Relaxed point defects in Zn2GeSiN4 (P21)

Each is one defect in a periodic cell, named by the atoms that it adds and removes. Nearby atoms may have rearranged, and its site needn't be the most stable one. Unless it was free, the lattice is the bulk crystal's, which may come from another functional.

Ti in place of one Zn atom (Ge8N32Si8TiZn15, atomic moments summing to 1.7 μB), relaxed in r2SCAN:
64
Lattice="-5.3192 5.0975 -6.3381 -5.3192 -5.0975 -6.3381 -5.3658 5.0975 6.3457" pbc="T T T"
Ti -10.284 -0.155 -10.329
N -7.626 1.884 -8.788
Ge -7.558 0.029 -8.67
Zn -11.063 2.539 -8.699
N -8.599 -0.509 -7.209
Si -10.264 -0.005 -7.064
Zn -8.471 2.556 -7.107
N -10.348 1.744 -6.94
N -5.691 4.263 -5.854
N -5.634 -0.806 -5.715
N -10.968 4.295 -5.727
Si -5.716 -2.562 -5.567
Zn -7.514 -0.001 -5.563
Si -11.055 2.55 -5.569
Si -5.738 2.542 -5.611
Zn -12.843 5.119 -5.58
Zn -7.536 5.118 -5.591
N -7.384 -3.06 -5.461
N -12.717 2.032 -5.464
N -7.39 2.023 -5.464
N -4.853 -3.059 -4.132
N -10.188 2.059 -4.128
N -4.861 2.13 -4.135
Zn -10.238 0.019 -3.988
Zn -4.922 0.032 -3.98
Ge -8.395 2.574 -3.992
Zn -10.246 5.093 -3.973
N -8.342 -0.68 -3.882
N -13.623 4.42 -3.88
N -8.321 4.431 -3.877
Ge -2.257 0.012 -2.353
N -7.667 1.868 -2.446
N -2.316 1.868 -2.446
Zn -11.093 2.552 -2.356
N -7.661 6.975 -2.436
Zn -11.085 7.651 -2.36
Ge -7.599 0.013 -2.342
Zn -5.768 2.539 -2.323
Ge -7.616 5.121 -2.301
N -5.807 -0.5 -2.21
N -11.141 4.585 -2.195
N -5.855 4.561 -2.106
N -8.631 -0.51 -0.877
N -3.283 -0.516 -0.883
Si -10.299 0.001 -0.813
Si -4.943 -0.003 -0.766
Zn -8.497 2.55 -0.758
Zn -3.148 2.563 -0.768
N -8.636 4.572 -0.847
Zn -8.499 7.66 -0.756
Si -10.29 5.081 -0.749
N -10.383 1.743 -0.616
N -5.028 1.742 -0.598
N -10.373 6.824 -0.611
N -5.645 4.291 0.65
Si -5.736 2.543 0.783
Zn -7.533 5.098 0.782
N -7.4 2.043 0.884
N -4.868 2.03 2.215
Ge -8.439 2.565 2.35
Ge -8.402 7.665 2.349
Ge -3.083 2.563 2.351
N -8.393 4.431 2.455
N -5.828 4.598 4.081

Ti in place of one Zn atom (Ge20N80Si20TiZn39, charge +2), relaxed in r2SCAN:
160
Lattice="0.0466 0 -12.6838 -5.3192 10.195 -6.3381 10.6618 5.0975 6.3343" pbc="T T T"
Ge -3.006 7.615 -16.679
Ti -4.862 10.127 -16.673
N -3.038 9.542 -16.546
N -2.267 6.986 -15.127
Ge -2.206 5.114 -15.022
Ge -2.184 10.232 -14.976
N -0.422 9.677 -14.902
N 2.11 9.673 -13.564
N -3.223 9.673 -13.548
Zn 2.227 12.743 -13.466
Si 0.458 5.084 -13.446
Zn -3.097 7.64 -13.429
Si -4.87 10.204 -13.418
Si 0.452 10.187 -13.45
N 0.357 6.828 -13.288
N 0.35 11.933 -13.3
N -0.244 4.263 -12.058
N -0.262 9.383 -12.079
Si -0.368 2.53 -11.954
N 5.113 14.509 -12.043
Zn -2.138 5.102 -11.912
Si -0.35 7.636 -11.915
Zn -2.129 10.2 -11.892
Zn 3.191 10.194 -11.923
Si 4.978 12.706 -11.931
N -2.013 7.122 -11.803
N 3.327 7.126 -11.808
N 3.322 12.239 -11.818
N 0.534 1.891 -10.506
N 0.514 7.136 -10.475
N 0.514 12.233 -10.479
N 5.843 12.284 -10.47
Ge 2.346 2.562 -10.337
Zn 0.451 5.112 -10.322
Ge -3.037 7.657 -10.336
Ge 2.305 7.663 -10.34
Zn -4.889 10.195 -10.323
Zn 0.456 10.19 -10.329
Zn 5.787 10.184 -10.324
Ge 2.298 12.751 -10.338
N 2.346 4.401 -10.235
N -2.987 9.514 -10.228
N 2.365 9.521 -10.233
N 3.052 1.876 -8.781
N -2.287 6.967 -8.792
N 3.047 6.967 -8.795
N 3.047 12.071 -8.792
Zn -0.407 2.567 -8.658
Zn 4.976 2.562 -8.704
Ge -2.233 5.112 -8.688
Ge 3.107 5.113 -8.688
Zn -0.379 7.648 -8.701
Zn 4.955 7.65 -8.702
Ge -2.224 10.211 -8.695
Ge 3.103 10.205 -8.682
Zn 4.94 12.696 -8.672
N -0.436 4.576 -8.554
N 4.899 4.592 -8.559
N 4.9 9.697 -8.551
N 4.934 14.819 -8.598
N -0.441 9.684 -8.549
N 2.088 4.582 -7.219
N 7.428 4.577 -7.229
N -3.259 9.677 -7.216
N 2.083 9.675 -7.212
N 7.436 9.684 -7.218
Zn 2.226 2.575 -7.09
Si 0.428 5.093 -7.106
Si 5.758 5.094 -7.116
Zn -3.124 7.649 -7.122
Zn 2.217 7.648 -7.105
Zn 7.549 7.66 -7.126
Si -4.905 10.211 -7.149
Si 0.424 10.192 -7.111
Si 5.769 10.188 -7.109
Zn 2.21 12.741 -7.103
N 0.337 1.744 -6.953
N 0.325 6.839 -6.951
N 5.678 6.841 -6.957
N 0.33 11.938 -6.954
N 5.68 11.943 -6.954
N 5.048 14.488 -5.753
N -0.285 4.293 -5.731
N 5.057 4.289 -5.738
N -0.301 9.393 -5.727
N 5.06 9.39 -5.735
Si -0.38 2.549 -5.569
Si 4.966 2.541 -5.582
Zn -2.165 5.1 -5.578
Zn 3.172 5.105 -5.574
Zn 8.445 5.116 -5.604
Si -0.371 7.642 -5.572
Si 4.964 7.641 -5.58
Zn -2.148 10.206 -5.614
Zn 3.177 10.2 -5.574
Si 4.962 12.737 -5.576
N 3.304 2.027 -5.468
N -2.048 7.147 -5.467
N 3.303 7.127 -5.469
N 8.646 7.118 -5.472
N 3.302 12.228 -5.469
N 0.492 2.035 -4.141
N 0.489 7.139 -4.136
N 5.834 7.137 -4.139
N 0.49 12.236 -4.134
N 5.832 12.238 -4.141
Ge 2.284 2.564 -3.997
Zn 0.438 5.1 -3.981
Zn 5.762 5.099 -3.995
Ge 2.286 7.659 -3.997
Ge 7.614 7.671 -4.004
Zn 0.447 10.199 -3.99
Zn 5.769 10.196 -3.989
Ge 2.283 12.759 -3.996
N 2.341 4.418 -3.891
N 7.696 4.418 -3.905
N 2.34 9.516 -3.894
N 7.684 9.519 -3.9
N 3.03 1.869 -2.454
N 3.029 6.969 -2.45
N 8.374 6.972 -2.46
N 3.029 12.065 -2.453
Zn -0.412 2.559 -2.384
Zn 4.936 2.552 -2.365
Ge 8.387 5.125 -2.353
Zn -0.385 7.632 -2.352
Zn 4.933 7.649 -2.358
Zn 4.93 12.733 -2.373
Ge 3.092 5.113 -2.349
Ge 3.086 10.207 -2.349
N -0.465 4.591 -2.2
N 4.887 4.59 -2.214
N 4.881 9.691 -2.21
N 4.867 14.774 -2.202
N 2.072 4.575 -0.876
N 7.417 4.578 -0.877
N 7.41 9.686 -0.881
Zn 2.207 2.565 -0.782
Si 5.742 5.095 -0.771
Zn 2.197 7.646 -0.764
Zn 7.532 7.663 -0.764
Si 5.744 10.187 -0.772
N 0.313 1.746 -0.631
N 5.659 6.842 -0.613
N 5.657 11.945 -0.612
N 5.035 4.29 0.606
N 5.034 9.396 0.609
Si 4.952 2.545 0.762
Zn 3.15 5.106 0.763
Zn 8.487 5.117 0.769
Si 4.941 7.642 0.764
N 3.281 2.018 0.872
N 8.621 7.138 0.87
N 5.809 7.148 2.205
Zn 5.752 5.109 2.35
Ge 7.595 7.674 2.338
N 7.659 4.423 2.443
N 7.656 9.538 2.446
N 8.347 6.976 3.882
Ge 8.397 5.12 3.984

Ti in place of one Zn atom (Ge20N80Si20TiZn39, charge +1, atomic moments summing to 0.9 μB), relaxed in r2SCAN:
160
Lattice="0.0466 0 -12.6838 -5.3192 10.195 -6.3381 10.6618 5.0975 6.3343" pbc="T T T"
Ge -2.986 7.639 -16.68
N -2.968 9.517 -16.573
Ti -4.92 10.068 -16.646
N -2.266 6.974 -15.125
Ge -2.209 5.113 -15.024
Ge -2.195 10.222 -15.014
N -0.42 9.681 -14.897
N -3.23 9.678 -13.558
N 2.111 9.677 -13.564
Si 0.45 10.189 -13.452
Zn 2.228 12.747 -13.464
Si 0.452 5.087 -13.45
Zn -3.1 7.649 -13.437
Si -4.883 10.202 -13.406
N 0.357 6.834 -13.292
N 0.351 11.936 -13.3
N -0.253 4.276 -12.069
N -0.26 9.387 -12.078
N 5.091 14.489 -12.12
Si -0.36 2.533 -11.927
Zn -2.139 5.103 -11.915
Si -0.351 7.639 -11.917
Zn -2.132 10.201 -11.91
Zn 3.193 10.199 -11.923
Si 4.977 12.726 -11.95
N -2.014 7.126 -11.806
N 3.324 7.13 -11.809
N 3.322 12.233 -11.82
N 0.512 1.959 -10.489
N 0.513 7.138 -10.477
N 0.517 12.239 -10.48
N 5.848 12.312 -10.479
Ge 2.304 2.556 -10.34
Zn 0.453 5.106 -10.327
Ge -3.035 7.66 -10.337
Ge 2.304 7.663 -10.34
Zn -4.878 10.205 -10.325
Zn 0.457 10.195 -10.33
Zn 5.788 10.212 -10.33
Ge 2.305 12.758 -10.342
N 2.352 4.41 -10.236
N -2.977 9.517 -10.235
N 2.365 9.523 -10.235
N 3.046 1.874 -8.791
N -2.287 6.968 -8.793
N 3.049 6.971 -8.795
N 3.045 12.072 -8.793
Zn -0.392 2.555 -8.681
Zn 4.961 2.557 -8.707
Ge -2.231 5.112 -8.689
Ge 3.107 5.113 -8.693
Zn -0.38 7.649 -8.702
Zn 4.956 7.656 -8.703
Ge -2.223 10.214 -8.697
Ge 3.104 10.209 -8.685
Zn 4.94 12.716 -8.675
N -0.438 4.579 -8.553
N 4.899 4.592 -8.557
N -0.437 9.688 -8.553
N 4.902 9.703 -8.556
N 4.889 14.802 -8.52
N 2.088 4.581 -7.221
N 7.431 4.581 -7.229
N -3.254 9.681 -7.227
N 2.087 9.679 -7.215
N 7.432 9.682 -7.22
Si -4.909 10.207 -7.157
Zn 2.222 2.565 -7.101
Si 0.427 5.093 -7.11
Si 5.763 5.096 -7.118
Zn -3.124 7.655 -7.119
Zn 2.218 7.651 -7.107
Zn 7.554 7.659 -7.12
Si 0.424 10.193 -7.112
Si 5.768 10.192 -7.111
Zn 2.207 12.744 -7.105
N 0.332 6.839 -6.956
N 5.676 6.843 -6.959
N 0.327 11.939 -6.953
N 5.677 11.944 -6.951
N 0.335 1.747 -6.944
N -0.286 4.297 -5.732
N 5.061 4.293 -5.739
N -0.293 9.39 -5.735
N 5.058 9.391 -5.738
N 5.053 14.49 -5.724
Si 4.967 2.545 -5.582
Si -0.379 2.553 -5.568
Zn -2.167 5.101 -5.58
Zn 3.173 5.105 -5.58
Zn 8.485 5.114 -5.606
Si -0.371 7.641 -5.58
Si 4.964 7.643 -5.581
Zn -2.157 10.206 -5.596
Zn 3.176 10.204 -5.575
Si 4.963 12.74 -5.571
N 3.305 2.03 -5.47
N -2.04 7.132 -5.476
N 3.303 7.129 -5.47
N 8.642 7.124 -5.474
N 3.301 12.23 -5.469
N 0.492 2.045 -4.137
N 0.489 7.141 -4.138
N 5.833 7.139 -4.14
N 0.485 12.234 -4.136
N 5.835 12.234 -4.14
Ge 2.284 2.568 -4
Zn 0.434 5.103 -3.984
Zn 5.773 5.101 -3.995
Ge 2.283 7.662 -3.999
Ge 7.618 7.667 -4.003
Zn 0.435 10.195 -3.99
Zn 5.772 10.195 -3.991
Ge 2.276 12.761 -3.999
N 2.34 4.424 -3.896
N 7.704 4.424 -3.901
N 2.338 9.519 -3.896
N 7.684 9.519 -3.901
N 3.03 1.874 -2.456
N 3.026 6.971 -2.452
N 8.366 6.973 -2.454
N 3.028 12.068 -2.455
Zn -0.411 2.557 -2.371
Zn 4.936 2.554 -2.365
Ge 3.088 5.115 -2.351
Zn -0.394 7.64 -2.354
Zn 4.932 7.648 -2.361
Ge 3.086 10.21 -2.351
Zn 4.933 12.744 -2.375
Ge 8.386 5.123 -2.332
N -0.466 4.591 -2.206
N 4.883 4.594 -2.215
N 4.878 9.687 -2.213
N 4.873 14.786 -2.233
N 2.067 4.578 -0.881
N 7.399 4.578 -0.866
N 7.408 9.682 -0.884
Zn 2.199 2.56 -0.776
Si 5.732 5.097 -0.766
Zn 2.195 7.65 -0.766
Zn 7.532 7.662 -0.765
Si 5.744 10.188 -0.776
N 0.309 1.747 -0.624
N 5.652 6.845 -0.612
N 5.656 11.939 -0.622
N 5.024 4.293 0.607
N 5.035 9.4 0.608
Si 4.94 2.545 0.762
Zn 3.141 5.105 0.764
Zn 8.488 5.114 0.772
Si 4.939 7.647 0.765
N 3.274 2.026 0.873
N 8.62 7.138 0.872
N 5.805 7.148 2.204
Zn 5.745 5.108 2.35
Ge 7.592 7.675 2.338
N 7.649 4.424 2.442
N 7.651 9.538 2.443
N 8.344 6.978 3.881
Ge 8.399 5.121 3.978

Ti in place of one Zn atom (Ge8N32Si8TiZn15, charge +2), loosely relaxed in HSE06:
64
Lattice="-5.3192 5.0975 -6.3381 -5.3192 -5.0975 -6.3381 -5.3658 5.0975 6.3457" pbc="T T T"
Ti -10.218 -0.059 -10.328
N -7.641 1.873 -8.784
Zn -11.095 2.564 -8.656
Ge -7.557 0.042 -8.634
N -8.594 -0.51 -7.21
Si -10.243 0.011 -7.082
Zn -8.476 2.562 -7.096
N -10.361 1.745 -6.941
N -5.601 -0.826 -5.715
N -10.981 4.295 -5.725
N -5.581 4.318 -5.679
Si -5.733 -2.564 -5.601
Zn -7.502 0.002 -5.554
Si -11.061 2.548 -5.56
Si -5.727 2.517 -5.578
Zn -12.836 5.111 -5.601
Zn -7.569 5.121 -5.583
N -7.381 2.047 -5.458
N -12.73 2.054 -5.45
N -7.379 -3.062 -5.449
N -4.825 -3.21 -4.164
N -10.187 2.047 -4.134
N -4.856 2.099 -4.125
Zn -10.257 0 -3.982
Zn -4.922 0.011 -3.971
Ge -8.405 2.56 -3.988
Zn -10.246 5.103 -3.982
N -8.348 -0.678 -3.882
N -8.325 4.412 -3.885
N -13.78 4.445 -3.848
N -7.664 1.867 -2.451
N -2.326 1.87 -2.456
N -7.66 6.969 -2.458
Zn -11.095 2.546 -2.368
Zn -11.085 7.645 -2.355
Ge -7.605 0.017 -2.35
Ge -2.271 0.013 -2.346
Zn -5.77 2.51 -2.329
N -5.77 4.639 -2.268
Ge -7.632 5.131 -2.349
N -5.815 -0.506 -2.206
N -11.163 4.591 -2.197
N -8.627 -0.51 -0.878
N -3.282 -0.509 -0.877
N -8.612 4.585 -0.885
Si -10.273 0.018 -0.798
Si -4.946 -0.003 -0.764
Zn -8.488 2.554 -0.765
Zn -3.154 2.551 -0.762
Si -10.278 5.085 -0.757
Zn -8.496 7.653 -0.767
N -10.38 1.747 -0.617
N -5.038 1.743 -0.606
N -10.377 6.834 -0.596
N -5.663 4.291 0.588
Si -5.739 2.544 0.77
Zn -7.539 5.103 0.772
N -7.404 2.033 0.888
N -4.87 2.05 2.205
Ge -3.091 2.575 2.347
Ge -8.421 7.625 2.349
Ge -8.392 2.564 2.355
N -8.391 4.407 2.462
N -5.855 4.589 4.153

Ti in place of one Zn atom (Ge8N32Si8TiZn15, charge +1, atomic moments summing to 0.9 μB), relaxed in HSE06:
64
Lattice="-5.3192 5.0975 -6.3381 -5.3192 -5.0975 -6.3381 -5.3658 5.0975 6.3457" pbc="T T T"
Ti -10.274 -0.113 -10.302
N -7.642 1.876 -8.794
Ge -7.565 0.035 -8.671
Zn -11.08 2.562 -8.68
N -8.599 -0.503 -7.223
Si -10.253 0.01 -7.069
Zn -8.472 2.56 -7.103
N -10.355 1.749 -6.938
N -5.612 4.298 -5.759
N -5.615 -0.809 -5.719
N -10.971 4.298 -5.73
Si -5.725 -2.557 -5.579
Zn -7.507 0.004 -5.567
Si -5.729 2.538 -5.598
Si -11.059 2.554 -5.565
Zn -12.841 5.116 -5.587
Zn -7.541 5.119 -5.591
N -7.383 -3.056 -5.453
N -12.722 2.043 -5.454
N -7.382 2.044 -5.458
N -4.843 -3.125 -4.15
N -10.185 2.059 -4.133
N -4.855 2.132 -4.132
Zn -10.247 0.011 -3.981
Zn -4.917 0.031 -3.98
Ge -8.401 2.569 -3.991
Zn -10.244 5.1 -3.981
N -8.34 -0.678 -3.884
N -13.698 4.424 -3.876
N -8.315 4.421 -3.883
N -7.665 1.87 -2.454
N -2.323 1.865 -2.456
N -7.664 6.973 -2.452
Ge -7.6 0.02 -2.351
Ge -2.265 0.014 -2.353
Zn -11.096 2.552 -2.358
Zn -11.092 7.65 -2.36
Zn -5.77 2.53 -2.325
Ge -7.636 5.131 -2.327
N -5.811 -0.493 -2.209
N -11.16 4.596 -2.198
N -5.821 4.624 -2.183
N -8.624 -0.502 -0.887
N -3.28 -0.507 -0.884
N -8.627 4.583 -0.873
Si -10.28 0.012 -0.804
Si -4.942 0.002 -0.767
Zn -8.494 2.552 -0.762
Zn -3.152 2.558 -0.766
Si -10.287 5.088 -0.758
Zn -8.496 7.661 -0.762
N -10.384 1.748 -0.612
N -5.038 1.747 -0.6
N -10.378 6.834 -0.605
N -5.65 4.295 0.619
Si -5.742 2.548 0.778
Zn -7.536 5.1 0.777
N -7.406 2.045 0.889
N -4.866 2.046 2.206
Ge -3.088 2.573 2.347
Ge -8.426 2.564 2.351
Ge -8.403 7.652 2.35
N -8.391 4.417 2.46
N -5.845 4.599 4.124

Ti in place of one Zn atom (Ge8N32Si8TiZn15, atomic moments summing to 1.7 μB), relaxed in HSE06:
64
Lattice="-5.3192 5.0975 -6.3381 -5.3192 -5.0975 -6.3381 -5.3658 5.0975 6.3457" pbc="T T T"
Ti -10.28 -0.139 -10.323
N -7.638 1.877 -8.796
Ge -7.559 0.029 -8.678
Zn -11.067 2.54 -8.698
N -8.605 -0.507 -7.228
Si -10.269 -0.009 -7.07
Zn -8.472 2.552 -7.104
N -10.352 1.739 -6.937
N -5.68 4.261 -5.846
N -5.633 -0.804 -5.722
N -10.962 4.29 -5.734
Si -5.715 -2.556 -5.562
Zn -7.517 -0.005 -5.571
Si -11.055 2.547 -5.569
Si -5.735 2.543 -5.606
Zn -12.839 5.114 -5.578
Zn -7.531 5.11 -5.594
N -12.715 2.032 -5.458
N -7.387 2.026 -5.455
N -7.38 -3.059 -5.45
N -4.844 -3.042 -4.134
N -10.182 2.063 -4.131
N -4.85 2.135 -4.138
Zn -10.237 0.015 -3.982
Zn -4.915 0.028 -3.982
Ge -8.394 2.572 -3.991
Zn -10.244 5.089 -3.976
N -8.336 -0.687 -3.877
N -13.615 4.411 -3.878
N -8.316 4.423 -3.874
N -7.673 1.862 -2.452
N -2.324 1.865 -2.453
Ge -2.26 0.017 -2.356
Zn -11.097 2.552 -2.351
N -7.665 6.967 -2.445
Zn -11.093 7.651 -2.357
Ge -7.602 0.015 -2.343
Zn -5.773 2.541 -2.321
Ge -7.622 5.12 -2.308
N -5.815 -0.493 -2.206
N -11.149 4.594 -2.189
N -5.866 4.569 -2.107
N -8.631 -0.506 -0.881
N -3.284 -0.512 -0.893
N -8.639 4.577 -0.859
Si -10.298 -0.001 -0.807
Si -4.942 -0.003 -0.769
Zn -8.498 2.547 -0.757
Zn -3.15 2.558 -0.765
Si -10.291 5.085 -0.751
Zn -8.498 7.656 -0.756
N -10.386 1.741 -0.604
N -5.033 1.739 -0.592
N -10.377 6.825 -0.607
N -5.636 4.288 0.648
Si -5.736 2.543 0.786
Zn -7.528 5.093 0.774
N -7.4 2.047 0.892
N -4.863 2.034 2.213
Ge -8.437 2.572 2.349
Ge -8.397 7.667 2.348
Ge -3.083 2.562 2.352
N -8.38 4.429 2.458
N -5.837 4.606 4.093
